Relaxed structures: P63/mmc Ti(10-11) on P63/mmc Os(10-10)

3 cells of Ti(10-11) on 4 of Os(10-10), with [01-1-1] along [2-42-3]; the film is strained by +3.2% and −1.8% in the plane and −0.7% along its normal. The learned potential PET-MAD placed the film on the substrate, for up to three pairs of terminations. DFT then relaxed up to 6 Å on each side of the interface, with the rest of the substrate held and the rest of the film rigid, and the same atoms of each slab alone.

The interface (Os40Ti36), relaxed in r2SCAN+rVV10:
76
Lattice="5.4569 4.3148 0 -5.4569 4.3148 0 0 0 38.4" pbc="T T F"
Os -2.724 3.238 7.673
Os 0.004 3.238 7.673
Os 2.732 3.238 7.673
Os 0.004 7.552 7.673
Os -1.361 1.079 8.335
Os -4.09 5.394 8.335
Os -1.361 5.394 8.335
Os 1.367 5.394 8.335
Os -4.091 3.235 9.895
Os -1.363 3.235 9.895
Os 1.366 3.235 9.895
Os -1.363 7.55 9.895
Os 0.001 1.079 10.681
Os -2.728 5.394 10.681
Os 0.001 5.394 10.681
Os 2.729 5.394 10.681
Os -2.728 3.236 12.283
Os 0 3.236 12.283
Os 2.728 3.236 12.283
Os 0 7.551 12.283
Os 1.364 1.078 13.069
Os -1.365 5.401 13.067
Os 1.364 5.394 13.069
Os 4.092 5.386 13.067
Os -1.362 3.236 14.621
Os 1.37 3.236 14.653
Os 4.092 3.236 14.687
Os 1.355 7.551 14.656
Os -0.01 1.069 15.407
Os -2.719 5.405 15.412
Os -0.01 5.403 15.407
Os 2.738 5.381 15.413
Os -2.732 3.236 16.904
Os 0.012 3.236 16.926
Os 2.73 3.236 17.074
Os -0.009 7.551 17.064
Os 1.351 1.07 17.763
Os -1.353 1.16 17.828
Os -1.354 5.312 17.828
Os 1.351 5.401 17.763
Ti -2.91 3.234 19.394
Ti 0.159 3.236 19.468
Ti 2.726 4.607 19.722
Ti -2.732 6.173 19.726
Ti 0.128 0.294 19.881
Ti 0.128 6.177 19.882
Ti -1.425 1.837 21.75
Ti -1.422 4.633 21.751
Ti 4.055 3.236 21.891
Ti -3.95 3.237 22.025
Ti 1.409 1.841 22.11
Ti 1.411 4.631 22.109
Ti -0.159 0.355 23.964
Ti -0.212 3.236 23.997
Ti -0.159 6.116 23.964
Ti 2.733 3.236 24.304
Ti -2.724 4.674 24.304
Ti 2.733 6.113 24.304
Ti 1.068 1.799 26.181
Ti 1.068 4.675 26.181
Ti 1.068 7.552 26.181
Ti -1.454 3.238 26.511
Ti 4.003 4.677 26.511
Ti -1.454 6.115 26.511
Ti 2.362 3.235 28.383
Ti -3.095 4.674 28.383
Ti 2.362 6.112 28.383
Ti -0.141 1.8 28.759
Ti -0.142 4.677 28.759
Ti -0.141 7.553 28.759
Ti -1.857 3.236 30.431
Ti 3.6 4.674 30.431
Ti -1.857 6.113 30.431
Ti 1.054 3.242 30.774
Ti -4.402 4.68 30.774
Ti 1.054 6.119 30.774

The strained slab of P63/mmc Ti(10-11) alone (Ti36), relaxed in r2SCAN+rVV10:
36
Lattice="5.4569 4.3148 0 -5.4569 4.3148 0 0 0 25.6" pbc="T T F"
Ti -2.733 3.243 7.22
Ti 2.724 4.681 7.22
Ti -2.734 6.12 7.22
Ti 0.228 0.367 7.548
Ti 0.228 3.243 7.548
Ti 0.228 6.12 7.548
Ti -1.5 1.805 9.302
Ti 3.957 3.243 9.302
Ti -1.5 4.681 9.302
Ti 1.421 1.805 9.626
Ti -4.036 3.244 9.626
Ti 1.421 4.682 9.626
Ti -0.181 0.367 11.534
Ti -0.181 3.244 11.534
Ti -0.181 6.12 11.534
Ti 2.747 3.244 11.86
Ti -2.71 4.682 11.86
Ti 2.747 6.12 11.86
Ti 1.082 1.806 13.737
Ti 1.082 4.683 13.737
Ti 1.082 7.559 13.737
Ti -1.441 3.246 14.067
Ti 4.016 4.684 14.067
Ti -1.441 6.122 14.067
Ti 2.376 3.243 15.939
Ti -3.081 4.681 15.939
Ti 2.376 6.119 15.939
Ti -0.128 1.808 16.316
Ti -0.128 4.684 16.316
Ti -0.128 7.561 16.316
Ti -1.843 3.243 17.987
Ti 3.614 4.682 17.987
Ti -1.843 6.12 17.987
Ti 1.068 3.249 18.33
Ti -4.389 4.688 18.33
Ti 1.068 6.126 18.33
